Relaxed point defects in Sn3Pb7Au3Pt7Sc3Th3Zr4 (P3m1)

Each is one defect in a periodic cell, named by the atoms that it adds and removes. Nearby atoms may have rearranged, and its site needn't be the most stable one. Unless it was free, the lattice is the bulk crystal's, which may come from another functional.

One Sn vacancy (Au12Pb28Pt28Sc12Sn11Th12Zr16), relaxed in r2SCAN+rVV10:
119
Lattice="-9.1679 0 0 4.5839 -7.9396 0 0 0 37.1063" pbc="T T T"
Sn -2.292 -1.324 0.021
Sn -4.588 -5.292 0.057
Sn 0.004 -5.292 0.057
Sn -6.876 -1.329 0.057
Sc -4.572 -7.934 1.676
Sc -0.012 -7.934 1.676
Sc -2.292 -3.985 1.676
Sc 2.292 -3.971 1.687
Au -2.292 -1.324 2.747
Au -4.616 -5.275 2.835
Au 0.032 -5.275 2.835
Au -6.876 -1.362 2.835
Pb -2.292 -6.617 3.614
Pb 2.292 -6.68 3.738
Pb -4.53 -2.616 3.738
Pb -0.054 -2.616 3.738
Th 2.292 -3.971 5.573
Th -4.437 -7.856 5.709
Th -0.147 -7.856 5.709
Th -2.292 -4.141 5.709
Pt 2.292 -6.64 6.725
Pt -4.565 -2.637 6.725
Pt -0.019 -2.637 6.725
Pt -2.292 -6.617 7.499
Pb -2.292 -1.324 7.754
Pb -4.69 -5.233 7.85
Pb 0.106 -5.233 7.85
Pb -6.876 -1.447 7.85
Zr -4.513 -7.9 9.56
Zr -0.071 -7.9 9.56
Zr -2.292 -4.053 9.56
Zr 2.292 -3.971 9.616
Pt -2.292 -1.324 10.505
Pt -4.643 -5.26 10.659
Pt 0.059 -5.26 10.659
Pt -6.876 -1.392 10.659
Au -2.292 -6.617 11.09
Sn 2.292 -6.67 11.298
Sn -4.538 -2.621 11.298
Sn -0.046 -2.621 11.298
Sc -4.416 -7.844 12.726
Sc -0.168 -7.844 12.726
Sc -2.292 -4.165 12.726
Sc 2.292 -3.971 12.817
Au 2.292 -6.537 14.057
Au -4.654 -2.688 14.057
Au 0.07 -2.688 14.057
Pb -2.292 -1.324 14.588
Pb -4.35 -5.429 14.692
Pb -0.234 -5.429 14.692
Pb -6.876 -1.054 14.692
Th 2.292 -3.971 16.503
Th -2.292 -3.835 16.696
Th -4.466 -0.069 16.696
Th -0.118 -0.069 16.696
Pt -4.586 -5.293 17.745
Pt 0.002 -5.293 17.745
Pt -6.876 -1.326 17.745
Pt -2.292 -1.324 18.163
Pb -2.292 -6.617 18.757
Pb 2.292 -6.536 18.834
Pb -4.654 -2.688 18.834
Pb 0.07 -2.688 18.834
Zr -2.292 -3.953 20.528
Zr -4.569 -0.01 20.528
Zr -0.015 -0.01 20.528
Zr 2.292 -3.971 20.6
Pt -2.292 -6.617 21.552
Pt 2.292 -6.616 21.621
Pt -4.585 -2.648 21.621
Pt 0.001 -2.648 21.621
Sn -4.571 -5.301 22.31
Sn -0.013 -5.301 22.31
Sn -6.876 -1.31 22.31
Sn -2.292 -1.324 22.314
Sc -2.292 -3.962 23.921
Sc 2.292 -3.971 23.924
Sc -4.576 -0.006 23.921
Sc -0.008 -0.006 23.921
Au -4.581 -5.296 25.08
Au -0.003 -5.296 25.08
Au -6.876 -1.321 25.08
Au -2.292 -1.324 25.089
Pb -2.292 -6.617 25.966
Pb 2.292 -6.615 25.964
Pb -4.586 -2.649 25.964
Pb 0.002 -2.649 25.964
Th -2.292 -3.97 27.895
Th 2.292 -3.971 27.897
Th -4.583 -0.001 27.895
Th -0.001 -0.001 27.895
Pt -2.292 -6.617 29.092
Pt 2.292 -6.618 29.094
Pt -4.584 -2.648 29.094
Pt 0 -2.648 29.094
Pb -4.583 -5.294 30.046
Pb 0 -5.294 30.046
Pb -6.876 -1.324 30.046
Pb -2.292 -1.324 30.046
Zr -2.292 -3.971 31.828
Zr 2.292 -3.971 31.827
Zr -4.584 -0.001 31.828
Zr 0 -0.001 31.828
Pt -4.584 -5.294 32.799
Pt 0 -5.294 32.799
Pt -6.876 -1.325 32.799
Pt -2.292 -1.324 32.798
Pb -2.292 -6.617 33.631
Pb 2.292 -6.618 33.633
Pb -4.583 -2.647 33.633
Pb -0.001 -2.647 33.633
Zr -4.578 -7.937 35.393
Zr -0.006 -7.937 35.393
Zr -2.292 -3.977 35.393
Zr 2.292 -3.971 35.39
Pt -2.292 -6.617 36.41
Pt 2.292 -6.615 36.408
Pt -4.586 -2.649 36.408
Pt 0.002 -2.649 36.408
